Computed properties of TiPt2Al4 (R-3m)

The starting structure is a guess, made by putting other elements into another crystal's structure, and relaxing or resizing it with learned potentials.

The geometry is from r2SCAN (VASP, 450 eV cutoff) under symmetry constraints. Values from PBEsol (VASP) and the machine-learned potential SevenNet-l3i5 follow a separate relaxation.

Computing times, on virtual CPUs of a shared AMD EPYC server
Method | k-points | One run
r2SCAN (VASP) | 11×11×11 | not given
r2SCAN (GPAW) | 11×11×11 | 11 min on 8 CPUs
PBEsol (VASP) | 11×11×11 | not given
OFR2 (VASP) | 11×11×11 | not given
SevenNet-l3i5 | n/a | under 1 s on 1 CPU
PBEsol+DMFT (w2dynamics) | 10×10×10 | not given
One run is the wall time to compute the 7-atom cell from scratch, at fixed geometry with those k-points, plus any analysis of its bands, orbitals and charges, which differs between methods. DMFT's k-points and times are for primitive cells, which can have fewer atoms, and one run covers its bands and all the iterations of its loop.

r2SCAN tends to overstate a metal's moments. The density of states is a broadened average over interpolated bands, and can be 20% or more from the value at the Fermi level itself. The spins were started parallel, and another order may lie lower.

Property | r2SCAN | PBEsol | SevenNet-l3i5
Formation energy (eV/atom) | −0.947 | −0.861 | −0.932
Spin moment per atom (μB) | 0.13 | 0.10 | n/a
Volume per atom (Å³) | 15.74 | 15.61 | 15.90
Bulk modulus (GPa) | n/a | n/a | 142
Density of states at E_F (states/eV per atom) | 0.51 | 0.58 | n/a

It has no band gap in r2SCAN, and the states at the Fermi level are mainly Ti d and Pt d. The force field EAM has no result, as it relaxes the crystal to another structure. Dynamical mean-field theory (PBEsol+DMFT in w2dynamics; U = 3.7 eV and J = 0.57 eV on Ti d) describes the paramagnet at 600 K. Such results depend on U and J. The paramagnet is a Fermi liquid. It has a mass enhancement of 1.4 and no large unscreened d moment.

At 0 K, SevenNet-l3i5 finds no imaginary vibration in a supercell of 28 atoms.

The crystal is trigonal (R-3m). Its primitive cell in extended XYZ format, in Å:
7
Lattice="-1.2454 3.487 -2.1378 1.2454 -3.487 -2.1378 -6.1388 -3.5031 2.1378" pbc="T T T"
Al -2.584 -0.923 0
Al -3.555 -2.58 -2.138
Al -1.522 0.767 -2.138
Al -4.616 -4.27 0
Ti 0 0 0
Pt -4.959 -1.771 0
Pt -1.179 -1.732 -2.138